Relaxed point defects in Cs8TeCr3O16 (Pm)

Each is one defect in a periodic cell, named by the atoms that it adds and removes. Nearby atoms may have rearranged, and its site needn't be the most stable one. Unless it was free, the lattice is the bulk crystal's, which may come from another functional.

One O vacancy (Cr9Cs24O47Te3), relaxed in r2SCAN+U:
83
Lattice="-8.4855 6.3789 -0.0088 -16.983 12.7577 -11.3728 -16.9711 -6.3789 -0.0177" pbc="T T T"
O -32.211 9.602 -10.737
O -23.694 9.573 -10.721
O -23.714 15.909 -10.712
Cr -27.756 12.75 -10.503
Cs -24.042 12.732 -10.455
O -37.86 12.774 -10.488
Cr -36.223 12.77 -10.541
Cs -32.526 12.779 -10.483
O -29.392 12.784 -10.474
Cs -32.442 6.386 -10.426
O -20.853 12.717 -10.374
Cr -19.216 12.758 -10.399
O -27.153 7.738 -9.795
O -35.648 11.419 -9.802
O -27.163 14.091 -9.756
O -35.65 7.734 -9.655
O -27.208 11.397 -9.748
O -18.62 11.426 -9.637
Cs -21.094 9.565 -9.173
Cs -29.641 9.498 -9.144
Cs -38.111 9.648 -9.146
Cs -16.898 9.456 -8.017
Cs -25.46 9.554 -7.996
Cs -33.901 9.694 -8.036
O -22.829 4.944 -7.457
O -31.462 4.936 -7.429
O -31.478 7.819 -7.434
O -14.301 7.812 -7.417
O -22.867 7.913 -7.412
O -22.849 11.225 -7.391
O -25.329 6.379 -6.704
Cs -19.754 6.381 -6.679
O -16.818 6.396 -6.695
Cs -19.815 12.767 -6.67
Te -32.27 6.375 -6.584
Cs -28.441 6.374 -6.632
Te -23.51 6.408 -6.616
Te -15.002 6.352 -6.586
O -19.428 9.622 -6.352
O -27.943 3.14 -6.348
O -27.959 9.569 -6.334
O -22.902 -0.001 -4.934
O -22.914 6.393 -4.888
O -14.42 6.365 -4.855
Cr -27.38 3.122 -4.8
O -25.74 3.087 -4.811
Cr -18.922 3.198 -4.773
O -17.283 3.193 -4.758
Cr -18.886 9.633 -4.797
O -17.246 9.673 -4.786
Cs -22.592 3.132 -4.673
Cs -14.091 3.184 -4.566
Cs -14.091 9.632 -4.644
O -19.491 1.861 -3.998
O -27.92 4.461 -4.012
O -19.479 4.551 -4.019
O -10.983 4.597 -4.034
O -10.975 8.15 -4.031
O -19.43 8.285 -4.024
Cs -17.128 0.007 -3.394
Cs -17.116 6.377 -3.367
Cs -8.586 6.377 -3.238
Cs -21.337 -0.002 -2.293
Cs -12.833 -0.014 -2.254
Cs -12.804 6.393 -2.195
O -15.304 -1.826 -1.684
O -6.81 1.814 -1.652
O -23.779 1.854 -1.671
O -15.291 1.854 -1.674
O -15.29 4.552 -1.66
O -6.806 4.512 -1.643
Cs -18.431 -3.181 -0.994
O -13.083 -3.162 -0.992
Cs -18.444 3.192 -1.027
O -13.068 3.201 -1.007
Cs -9.939 3.182 -0.987
O -4.589 3.155 -0.971
Cr -14.72 -3.167 -0.931
Cr -14.706 3.199 -0.928
Cr -6.227 3.16 -0.906
O -18.736 0.007 -0.739
O -10.245 -0.017 -0.694
O -10.191 6.389 -0.599
